Relaxed structures: I-4 Ni3P(110) on Fm-3m SrS(100)

2 cells of Ni3P(110) on 3 of SrS(100), with [001] along [011]; the film is strained by +2.2% and −1.3% in the plane and −0.1% along its normal. The learned potential PET-MAD placed the film on the substrate, for up to three pairs of terminations. DFT then relaxed up to 6 Å on each side of the interface, with the rest of the substrate held and the rest of the film rigid, and the same atoms of each slab alone.

The interface (48 Ni, 16 P, 18 S and 18 Sr atoms), relaxed in r2SCAN+rVV10:
100
Lattice="4.2603 0 0 0 12.7808 0 0 0 43.2" pbc="T T F"
S 0.004 0.003 7.449
S 0.004 4.264 7.449
S 0.004 8.524 7.449
Sr 2.134 2.133 7.495
Sr 2.134 6.393 7.495
Sr 2.134 10.653 7.495
Sr 0.005 0.004 10.437
Sr 0.005 4.264 10.437
Sr 0.005 8.524 10.437
S 2.133 2.134 10.453
S 2.133 6.395 10.453
S 2.133 10.655 10.453
S 0 0 13.459
Sr 2.13 2.13 13.459
S 0 4.26 13.459
Sr 2.13 6.39 13.459
S 0 8.521 13.459
Sr 2.13 10.651 13.459
Sr 0 0 16.472
S 2.13 2.13 16.472
Sr 0 4.26 16.472
S 2.13 6.39 16.472
Sr 0 8.521 16.472
S 2.13 10.651 16.472
S 4.245 0.004 19.468
Sr 2.133 2.138 19.492
S 0.008 4.254 19.485
Sr 2.132 6.393 19.466
S 4.245 8.524 19.46
Sr 2.103 10.642 19.468
S 2.166 6.414 22.401
Sr 4.186 12.758 22.429
S 2.164 2.139 22.524
Sr 0.1 4.266 22.495
Sr 4.203 8.526 22.462
S 1.991 10.63 22.453
Ni 2.317 6.715 24.713
Ni 1.464 10.644 24.738
Ni 2.366 1.892 24.901
Ni 0.39 0.313 25.198
Ni 3.325 4.275 25.174
P 0.222 6.099 25.286
Ni 0.224 8.305 25.35
P 2.507 12.439 25.351
P 0.196 2.483 25.616
P 2.373 8.834 25.614
Ni 3.626 10.664 26.047
Ni 1.276 4.343 26.158
Ni 1.372 6.979 27.016
Ni 3.336 0.802 27.066
Ni 3.398 5.746 27.185
Ni 1.311 12.051 27.193
Ni 1.323 9.671 27.393
Ni 1.253 2.042 27.505
Ni 3.386 3.342 27.497
Ni 3.452 8.396 27.599
Ni 3.491 11.116 28.435
Ni 1.356 4.745 28.499
P 2.321 0.213 28.829
P 0.204 6.661 28.804
P 0.316 3.009 29.316
P 2.47 9.405 29.311
Ni 0.197 0.675 29.376
Ni 2.323 7.057 29.398
Ni 2.447 2.381 29.715
Ni 3.44 4.856 29.76
Ni 0.363 8.807 29.751
Ni 1.305 11.231 29.752
Ni 2.478 0.305 31.05
Ni 0.348 6.695 31.05
Ni 1.291 4.219 31.11
Ni 3.422 10.609 31.11
Ni 0.195 2.003 31.418
Ni 2.325 8.393 31.418
P 2.459 6.059 31.492
P 0.329 12.449 31.492
P 2.303 2.429 32.002
P 0.173 8.82 32.002
Ni 3.479 4.325 32.345
Ni 1.349 10.716 32.345
Ni 1.301 0.645 33.248
Ni 3.431 7.035 33.248
Ni 1.313 5.755 33.382
Ni 3.443 12.145 33.382
Ni 3.458 2.02 33.712
Ni 1.308 3.337 33.668
Ni 1.327 8.41 33.712
Ni 3.438 9.728 33.668
Ni 3.556 4.63 34.717
Ni 1.426 11.02 34.717
P 0.322 0.082 35.228
P 2.452 6.472 35.228
Ni 2.449 0.667 35.517
Ni 0.319 7.057 35.517
P 2.513 2.881 35.601
P 0.383 9.271 35.601
Ni 0.396 2.211 35.77
Ni 1.362 4.687 35.762
Ni 2.527 8.601 35.77
Ni 3.492 11.078 35.762

The strained slab of I-4 Ni3P(110) alone (48 Ni and 16 P atoms), relaxed in r2SCAN+rVV10:
64
Lattice="4.2603 0 0 0 12.7808 0 0 0 24" pbc="T T F"
Ni 0.371 0.467 6.641
Ni 3.465 4.372 6.643
Ni 2.5 6.857 6.64
Ni 1.335 10.763 6.643
P 0.364 6.174 6.787
P 2.495 12.564 6.787
Ni 2.439 1.991 6.892
Ni 0.308 8.382 6.892
P 0.314 2.598 7.148
P 2.444 8.988 7.148
Ni 1.411 4.434 7.679
Ni 3.541 10.824 7.679
Ni 3.442 0.661 8.692
Ni 3.424 5.745 8.734
Ni 1.311 7.051 8.692
Ni 1.294 12.136 8.735
Ni 3.431 3.325 9.008
Ni 1.301 9.715 9.008
Ni 1.291 2.021 9.131
Ni 3.421 8.411 9.131
Ni 1.36 4.727 10.056
Ni 3.491 11.117 10.056
P 2.317 0.221 10.412
P 0.186 6.611 10.412
P 0.325 3.001 10.883
P 2.455 9.392 10.883
Ni 0.203 0.667 10.99
Ni 2.333 7.058 10.99
Ni 2.473 2.398 11.317
Ni 3.436 4.837 11.345
Ni 0.342 8.788 11.317
Ni 1.306 11.227 11.345
Ni 2.475 0.305 12.635
Ni 0.345 6.695 12.635
Ni 1.288 4.219 12.695
Ni 3.419 10.61 12.695
Ni 0.192 2.003 13.003
Ni 2.322 8.393 13.003
P 2.456 6.059 13.077
P 0.326 12.45 13.077
P 2.3 2.43 13.587
P 0.17 8.82 13.587
Ni 3.476 4.325 13.93
Ni 1.345 10.716 13.93
Ni 1.298 0.645 14.833
Ni 3.428 7.035 14.833
Ni 1.31 5.755 14.967
Ni 3.44 12.145 14.967
Ni 3.455 2.02 15.297
Ni 1.305 3.338 15.253
Ni 1.324 8.41 15.297
Ni 3.435 9.728 15.253
Ni 3.553 4.63 16.302
Ni 1.423 11.02 16.302
P 0.319 0.082 16.813
P 2.449 6.472 16.813
Ni 2.446 0.667 17.102
Ni 0.316 7.058 17.102
P 2.51 2.881 17.186
P 0.38 9.271 17.186
Ni 1.359 4.688 17.347
Ni 3.489 11.078 17.347
Ni 0.394 2.211 17.355
Ni 2.524 8.601 17.355
